Relaxed point defects in Nd3LiSiS7 (P63)

Each is one defect in a periodic cell, named by the atoms that it adds and removes. Nearby atoms may have rearranged, and its site needn't be the most stable one. Unless it was free, the lattice is the bulk crystal's, which may come from another functional.

P in place of one S atom (Li4Nd12PS27Si4, charge +1), loosely relaxed in r2SCAN:
48
Lattice="5.1027 -8.8381 0 -5.1027 -8.8381 0 0 0 -11.465" pbc="T T T"
Nd -2.13 -9.898 -11.464
Si -0.04 -5.936 -10.991
S -0.36 -7.871 -10.152
S 1.796 -5.243 -10.166
S -1.546 -4.645 -10.189
Li 5.087 -8.825 -10.085
P -0.846 -12.112 -9.761
S 3.333 -10.288 -8.773
S -0.387 -15.547 -8.684
S -3.11 -9.55 -8.672
Nd 2.093 -7.725 -8.604
Nd -2.646 -6.784 -8.624
Nd 0.476 -3.167 -8.643
Si 0.383 -11.63 -8.072
S -1.681 -12.458 -7.705
S 0.005 -5.872 -7.346
S 1.671 -13.037 -7.206
S 0.424 -9.745 -7.184
Li -5.086 -8.823 -7.236
S 0.444 -2.192 -5.872
Nd -0.521 -14.522 -5.781
Nd -2.099 -9.871 -5.765
S 3.098 -8.094 -5.843
S -3.396 -7.387 -5.831
Nd 2.72 -10.877 -5.628
Si 0.017 -5.876 -5.251
S -0.029 -11.796 -4.464
S 1.893 -5.193 -4.479
Li -5.064 -8.794 -4.361
S -0.318 -7.822 -4.44
S -1.478 -4.614 -4.383
S -0.374 -15.502 -3.003
S -3.015 -9.566 -2.999
S 3.466 -10.24 -2.949
Nd 2.105 -7.716 -2.886
Nd -2.635 -6.761 -2.861
Nd 0.618 -3.17 -2.887
Si -0.041 -11.8 -2.348
S 0 -5.913 -1.617
S 1.458 -13.044 -1.464
S -1.878 -12.471 -1.519
S 0.347 -9.886 -1.481
Li -5.081 -8.811 -1.523
Nd 2.764 -10.909 -0.104
S 3.021 -8.105 -0.124
S -3.445 -7.421 -0.097
S 0.411 -2.178 -0.119
Nd -0.614 -14.578 -0.004

P in place of one S atom (Li4Nd12PS27Si4, charge +3), loosely relaxed in r2SCAN:
48
Lattice="5.1027 -8.8381 0 -5.1027 -8.8381 0 0 0 -11.465" pbc="T T T"
Si -0.009 -5.96 -11.007
Li 5.008 -8.829 -10.251
S -0.334 -7.906 -10.198
S 1.807 -5.253 -10.157
S -1.542 -4.675 -10.215
P -1.48 -11.669 -9.251
S 3.416 -10.218 -8.783
S -2.63 -9.92 -8.832
S -0.316 -15.508 -8.747
Nd -2.58 -6.793 -8.683
Nd 2.113 -7.705 -8.622
Nd 0.36 -3.255 -8.619
Si 0.181 -11.575 -7.801
S -0.017 -5.907 -7.353
S 1.612 -12.985 -7.338
S -1.834 -12.501 -7.256
Li 5.015 -8.82 -7.148
S 0.434 -9.683 -7.038
S -3.367 -7.469 -5.947
S 0.458 -2.119 -5.928
S 3.09 -8.066 -5.845
Nd -0.443 -14.585 -5.698
Nd 2.747 -10.873 -5.625
Nd -2.047 -9.89 -5.559
Si 0.024 -5.863 -5.251
S 1.899 -5.177 -4.483
S 0.045 -11.865 -4.431
Li -5.077 -8.818 -4.36
S -0.329 -7.786 -4.397
S -1.49 -4.596 -4.426
S -0.34 -15.512 -2.978
S 3.495 -10.24 -2.957
S -3.043 -9.532 -2.977
Nd 2.107 -7.719 -2.908
Nd 0.591 -3.202 -2.869
Nd -2.609 -6.692 -2.846
Si 0.023 -11.838 -2.329
Li -0.002 -17.646 -1.568
S 0.025 -5.907 -1.627
S -1.839 -12.463 -1.504
S 0.416 -9.902 -1.519
S 1.484 -13.072 -1.391
Nd -2.111 -9.817 -0.297
S 3.02 -8.095 -0.153
Nd 2.811 -10.901 -0.12
S -3.455 -7.431 -0.071
S 0.452 -2.184 -0.111
Nd -0.649 -14.599 -0.049

P in place of one S atom (Li4Nd12PS27Si4, atomic moments summing to 0.5 μB), relaxed in r2SCAN:
48
Lattice="5.1027 -8.8381 0 -5.1027 -8.8381 0 0 0 -11.465" pbc="T T T"
Si -0.006 -5.895 -10.968
P 0.052 -11.607 -10.196
S -0.338 -7.842 -10.163
Li -5.093 -8.835 -10.108
S 1.849 -5.22 -10.146
S -1.515 -4.633 -10.138
S -0.382 -15.462 -8.736
S 3.446 -10.227 -8.712
S -3.041 -9.584 -8.707
Nd 2.095 -7.739 -8.602
Nd -2.646 -6.786 -8.599
Nd 0.554 -3.169 -8.593
Si 0.007 -11.804 -8.047
S 0.346 -9.831 -7.27
S -0.005 -5.891 -7.328
S 1.528 -13.072 -7.23
S -1.862 -12.474 -7.237
Li -5.1 -8.839 -7.234
S 3.049 -8.089 -5.852
S -3.436 -7.441 -5.839
S 0.389 -2.183 -5.839
Nd -0.552 -14.51 -5.714
Nd 2.655 -10.901 -5.733
Nd -2.098 -9.946 -5.737
Si -0.008 -5.897 -5.235
S 0.011 -11.791 -4.455
S -0.342 -7.843 -4.431
S 1.843 -5.223 -4.408
S -1.522 -4.638 -4.403
Li -0.001 -0.005 -4.375
S -0.385 -15.514 -2.979
S 3.428 -10.246 -2.987
S -3.045 -9.589 -2.982
Nd 2.087 -7.747 -2.876
Nd -2.646 -6.791 -2.864
Nd 0.545 -3.176 -2.868
Si 0 -11.783 -2.365
S -1.856 -12.472 -1.564
S 0.336 -9.834 -1.572
S -0.005 -5.895 -1.597
S 1.495 -13.056 -1.523
Li 0.001 -0.009 -1.504
S 3.043 -8.096 -0.126
S -3.445 -7.426 -0.111
S 0.406 -2.191 -0.115
Nd -0.591 -14.543 -0.042
Nd 2.682 -10.907 -0.025
Nd -2.116 -9.936 -0.037

P in place of one S atom (Li4Nd12PS27Si4, charge +2, atomic moments summing to 0.5 μB), relaxed in r2SCAN:
48
Lattice="5.1027 -8.8381 0 -5.1027 -8.8381 0 0 0 -11.465" pbc="T T T"
Si -0.045 -5.936 -11.004
S -0.346 -7.88 -10.171
S 1.791 -5.24 -10.173
S -1.56 -4.652 -10.201
Li 5.099 -8.833 -10.14
P -1.01 -12.167 -9.552
S 3.338 -10.256 -8.786
S -0.349 -15.464 -8.748
S -3.046 -9.607 -8.734
Nd 2.106 -7.707 -8.628
Nd -2.605 -6.809 -8.637
Nd 0.423 -3.178 -8.649
Si 0.359 -11.642 -7.955
S -1.752 -12.484 -7.539
S 0.005 -5.878 -7.359
S 1.682 -13.043 -7.196
S 0.412 -9.731 -7.171
Li -5.082 -8.831 -7.224
S 3.107 -8.082 -5.872
S -3.393 -7.405 -5.857
S 0.446 -2.174 -5.89
Nd -0.5 -14.538 -5.724
Nd -2.095 -9.87 -5.709
Nd 2.735 -10.867 -5.62
Si 0.024 -5.871 -5.262
S 1.899 -5.188 -4.486
S -0.017 -11.796 -4.449
Li -5.065 -8.803 -4.363
S -0.312 -7.817 -4.449
S -1.476 -4.61 -4.402
S -0.37 -15.503 -3.003
S 3.474 -10.234 -2.957
S -3.016 -9.561 -2.993
Nd 2.095 -7.718 -2.892
Nd -2.619 -6.748 -2.871
Nd 0.613 -3.181 -2.893
Si -0.025 -11.791 -2.337
S 0.005 -5.904 -1.627
S -1.866 -12.455 -1.5
S 0.358 -9.877 -1.472
Li -5.08 -8.818 -1.55
S 1.456 -13.048 -1.447
Nd -0.636 -14.608 -0.074
Nd 2.784 -10.904 -0.12
Nd -2.143 -9.849 -0.086
S 3.025 -8.103 -0.143
S -3.445 -7.414 -0.131
S 0.427 -2.187 -0.132
